Relaxed structures from a DFT study of Ge on Y's site next to N on O's site in Y2O3 (Ia-3)

They can include metastable forms, forms that only their symmetry keeps from distorting, and reference structures, such as a clean host or a free molecule. Many lattices were held, and may come from another functional. Learned potentials proposed many of the starting structures, and made any amorphous part.

A supercell with the defect (1 Ge, 1 N, 47 O and 31 Y atoms, charge +4), relaxed in HSE06:
80
Lattice="0 10.6089 0 0 0 -10.6089 -10.6089 0 0" pbc="T T T"
Y -7.881 3.009 -10.576
Y -5.291 5.326 -10.584
Y -2.659 7.605 -10.597
Y -0.158 0.009 -10.465
Y -5.221 0.084 -10.48
Y -7.994 8.266 -10.48
O -3.829 3.947 -9.566
O -9.107 6.678 -9.566
O -6.778 1.385 -9.541
O -1.564 9.236 -9.545
O -6.371 9.131 -9.299
O -1.083 1.516 -9.209
O -9.54 3.786 -9.249
O -4.246 6.806 -9.243
O -3.93 1.068 -9.096
O -6.686 4.266 -9.139
O -1.371 6.338 -9.149
O -9.288 9.541 -9.088
Y -5.3 2.691 -8.277
Y -0.029 7.919 -8.269
Y -8.298 5.301 -7.964
Y -2.977 5.302 -7.955
Y -7.642 0.005 -7.95
Y -2.353 0.004 -7.924
Y -0.014 2.683 -7.618
Y -5.295 7.931 -7.636
O -9.251 1.065 -6.767
O -1.368 4.261 -6.773
O -6.671 6.33 -6.811
O -3.935 9.541 -6.812
O -6.356 1.502 -6.66
O -4.238 3.797 -6.678
O -9.55 6.8 -6.675
O -1.055 9.118 -6.679
O -9.105 3.939 -6.362
O -3.81 6.67 -6.356
O -6.802 9.221 -6.383
O -1.51 1.367 -6.333
Y -0.1 0 -5.394
Y -7.93 2.388 -5.419
Y -5.269 10.56 -5.365
Y -2.665 2.989 -5.299
Y -10.594 5.309 -5.312
Y -5.28 5.269 -5.331
Y -7.888 7.562 -5.349
Y -2.654 8.266 -5.317
O -3.888 1.37 -4.238
O -6.78 3.857 -4.233
O -1.452 6.689 -4.238
O -8.956 9.331 -4.198
O -6.326 6.722 -3.959
O -9.449 1.398 -3.864
O -0.995 3.754 -3.924
O -4.239 9.093 -3.948
O -6.783 0.795 -3.769
O -3.901 4.249 -3.784
O -9.215 6.403 -3.809
O -1.345 9.57 -3.816
Ge -8.332 0.123 -3.341
Y -5.274 2.694 -2.963
Y -0.021 7.939 -3.025
Y -7.615 5.3 -2.661
Y -2.259 5.282 -2.665
Y -3.03 10.603 -2.653
Y -5.145 7.767 -2.41
Y -0.049 2.65 -2.311
O -1.375 1.042 -1.457
O -9.21 4.126 -1.5
O -3.858 6.31 -1.505
N -8.423 10.409 -1.489
O -4.273 1.49 -1.353
O -6.335 3.879 -1.368
O -0.958 6.874 -1.37
O -9.41 9.355 -1.359
O -1.459 3.927 -1.063
O -6.769 6.872 -1.118
O -3.996 9.215 -1.08
O -8.975 1.025 -0.995
Y -2.666 2.361 -0.001
Y -10.594 5.281 0

A supercell with the defect (1 Ge, 1 N, 47 O and 31 Y atoms, charge +4), relaxed in PBEsol:
80
Lattice="0 10.6089 0 0 0 -10.6089 -10.6089 0 0" pbc="T T T"
Y -7.884 3.01 -10.573
Y -5.295 5.322 -10.584
Y -2.66 7.601 -10.596
Y -0.163 0.006 -10.464
Y -5.223 0.08 -10.481
Y -7.995 8.265 -10.483
O -3.834 3.944 -9.565
O -9.115 6.681 -9.564
O -6.776 1.384 -9.537
O -1.563 9.231 -9.538
O -6.373 9.128 -9.296
O -1.089 1.511 -9.206
O -9.54 3.793 -9.246
O -1.374 6.337 -9.151
O -4.245 6.799 -9.242
O -3.93 1.068 -9.1
O -6.688 4.264 -9.139
O -9.289 9.539 -9.092
Y -5.301 2.691 -8.28
Y -0.03 7.919 -8.272
Y -7.64 0.003 -7.951
Y -8.303 5.302 -7.963
Y -2.981 5.3 -7.955
Y -2.35 0.004 -7.921
Y -0.014 2.684 -7.615
Y -5.296 7.929 -7.633
O -9.249 1.069 -6.769
O -1.37 4.261 -6.768
O -6.672 6.328 -6.807
O -3.931 9.536 -6.809
O -6.355 1.497 -6.664
O -4.235 3.799 -6.679
O -9.549 6.796 -6.678
O -1.055 9.124 -6.68
O -9.112 3.939 -6.365
O -3.814 6.67 -6.357
O -6.795 9.22 -6.385
O -1.505 1.37 -6.335
Y -0.097 0.002 -5.393
Y -7.927 2.388 -5.422
Y -5.263 10.561 -5.368
Y -2.662 2.993 -5.298
Y -10.594 5.311 -5.311
Y -5.281 5.27 -5.331
Y -7.889 7.561 -5.349
Y -2.653 8.27 -5.316
O -3.882 1.371 -4.237
O -6.775 3.862 -4.232
O -1.449 6.692 -4.236
O -8.962 9.326 -4.204
O -6.327 6.723 -3.96
O -9.449 1.417 -3.87
O -0.994 3.762 -3.92
O -4.235 9.097 -3.948
O -6.764 0.817 -3.782
O -3.899 4.249 -3.789
O -9.213 6.407 -3.814
O -1.346 9.57 -3.821
Ge -8.323 0.129 -3.343
Y -5.273 2.694 -2.968
Y -0.019 7.942 -3.025
Y -7.614 5.299 -2.661
Y -2.255 5.283 -2.664
Y -3.032 10.601 -2.653
Y -5.141 7.762 -2.407
Y -0.049 2.651 -2.307
O -1.377 1.041 -1.455
O -9.211 4.127 -1.494
O -3.86 6.303 -1.5
N -8.411 10.416 -1.467
O -4.273 1.483 -1.354
O -6.337 3.874 -1.368
O -0.962 6.867 -1.372
O -9.417 9.349 -1.359
O -1.46 3.925 -1.063
O -6.766 6.859 -1.12
O -3.994 9.208 -1.081
O -8.975 1.037 -0.982
Y -2.669 2.356 -0.003
Y -10.595 5.28 -0.001

A supercell with the defect (1 Ge, 1 N, 47 O and 31 Y atoms, charge +4), relaxed in RPBE:
80
Lattice="0 10.6089 0 0 0 -10.6089 -10.6089 0 0" pbc="T T T"
Y -7.887 3.005 -10.577
Y -5.298 5.326 -10.589
Y -2.666 7.612 -10.603
Y -0.158 0.005 -10.469
Y -5.24 0.08 -10.492
Y -7.992 8.255 -10.482
O -3.825 3.948 -9.577
O -9.107 6.669 -9.572
O -1.578 9.239 -9.551
O -6.796 1.38 -9.539
O -9.549 3.776 -9.254
O -6.365 9.115 -9.304
O -1.082 1.524 -9.215
O -4.255 6.813 -9.25
O -3.941 1.057 -9.095
O -6.687 4.272 -9.132
O -1.375 6.33 -9.144
O -9.296 9.544 -9.078
Y -5.305 2.69 -8.277
Y -0.034 7.916 -8.269
Y -8.299 5.3 -7.964
Y -2.977 5.3 -7.958
Y -7.651 0.003 -7.949
Y -2.355 0.006 -7.925
Y -0.015 2.683 -7.621
Y -5.297 7.931 -7.641
O -9.253 1.062 -6.775
O -1.366 4.27 -6.784
O -6.669 6.322 -6.822
O -3.934 9.54 -6.823
O -6.347 1.51 -6.654
O -4.243 3.786 -6.676
O -9.557 6.81 -6.673
O -1.046 9.112 -6.674
O -9.1 3.943 -6.357
O -3.801 6.666 -6.351
O -6.808 9.227 -6.38
O -1.515 1.365 -6.327
Y -0.093 0 -5.388
Y -7.927 2.395 -5.417
Y -7.889 7.566 -5.352
Y -5.258 10.564 -5.371
Y -2.662 2.988 -5.298
Y -10.595 5.313 -5.31
Y -5.28 5.271 -5.33
Y -2.652 8.263 -5.314
O -3.863 1.368 -4.245
O -6.788 3.866 -4.234
O -1.459 6.689 -4.239
O -8.943 9.324 -4.204
O -6.324 6.74 -3.967
O -4.243 9.089 -3.953
O -9.432 1.417 -3.86
O -0.981 3.744 -3.931
O -3.902 4.256 -3.779
O -9.218 6.4 -3.801
O -1.338 9.579 -3.802
O -6.724 0.799 -3.733
Ge -8.3 0.121 -3.328
Y -5.275 2.69 -2.963
Y -0.013 7.947 -3.015
Y -7.623 5.3 -2.661
Y -2.262 5.284 -2.667
Y -3.025 10.6 -2.654
Y -5.158 7.779 -2.41
Y -0.045 2.645 -2.313
O -1.369 1.029 -1.471
O -9.214 4.133 -1.509
O -3.869 6.305 -1.518
O -4.282 1.493 -1.354
O -6.331 3.863 -1.366
O -0.951 6.889 -1.361
O -9.412 9.328 -1.36
N -8.376 10.405 -1.448
O -1.472 3.927 -1.061
O -6.784 6.861 -1.121
O -3.997 9.215 -1.076
O -8.953 1.043 -0.975
Y -2.672 2.358 -0.006
Y -10.599 5.278 -0.003

A supercell with the defect (1 Ge, 1 N, 47 O and 31 Y atoms, charge +4), relaxed in r2SCAN:
80
Lattice="0 10.6089 0 0 0 -10.6089 -10.6089 0 0" pbc="T T T"
Y -7.886 3.005 -10.578
Y -5.294 5.327 -10.586
Y -2.66 7.608 -10.6
Y -0.157 0.007 -10.469
Y -5.234 0.077 -10.487
Y -7.996 8.261 -10.488
O -3.827 3.946 -9.568
O -9.108 6.676 -9.566
O -6.79 1.381 -9.54
O -1.565 9.234 -9.545
O -9.543 3.781 -9.251
O -6.373 9.121 -9.3
O -1.088 1.517 -9.209
O -4.248 6.808 -9.245
O -3.938 1.063 -9.097
O -6.686 4.268 -9.136
O -1.372 6.333 -9.147
O -9.291 9.544 -9.091
Y -5.304 2.689 -8.276
Y -0.032 7.918 -8.269
Y -8.297 5.301 -7.963
Y -2.976 5.3 -7.956
Y -7.65 0.003 -7.95
Y -2.356 0.005 -7.925
Y -0.016 2.683 -7.62
Y -5.298 7.931 -7.64
O -9.253 1.064 -6.766
O -1.367 4.266 -6.774
O -6.67 6.326 -6.813
O -3.936 9.539 -6.815
O -6.355 1.502 -6.658
O -4.238 3.792 -6.678
O -9.551 6.807 -6.674
O -1.053 9.117 -6.678
O -9.105 3.941 -6.362
O -3.807 6.668 -6.355
O -6.807 9.223 -6.381
O -1.512 1.368 -6.333
Y -0.096 0.001 -5.388
Y -7.93 2.392 -5.415
Y -5.265 10.563 -5.367
Y -2.662 2.988 -5.297
Y -10.595 5.313 -5.31
Y -5.279 5.268 -5.331
Y -7.89 7.566 -5.347
Y -2.653 8.263 -5.316
O -3.879 1.37 -4.241
O -6.783 3.862 -4.234
O -1.455 6.691 -4.237
O -8.95 9.333 -4.194
O -6.322 6.728 -3.962
O -9.441 1.405 -3.859
O -0.982 3.752 -3.926
O -4.239 9.095 -3.95
O -6.762 0.805 -3.755
O -3.899 4.25 -3.783
O -9.213 6.407 -3.805
O -1.342 9.573 -3.811
Ge -8.319 0.126 -3.334
Y -5.277 2.689 -2.963
Y -0.012 7.948 -3.017
Y -7.619 5.301 -2.66
Y -2.258 5.282 -2.665
Y -3.026 10.602 -2.653
Y -5.147 7.771 -2.412
Y -0.043 2.643 -2.31
O -1.374 1.034 -1.463
O -9.211 4.131 -1.504
O -3.86 6.304 -1.507
N -8.4 10.412 -1.47
O -4.28 1.487 -1.355
O -6.332 3.873 -1.368
O -0.951 6.876 -1.365
O -9.423 9.347 -1.368
O -1.464 3.923 -1.062
O -6.771 6.863 -1.118
O -3.991 9.211 -1.076
O -8.967 1.047 -0.991
Y -2.672 2.359 -0.003
Y -10.596 5.278 -0.001
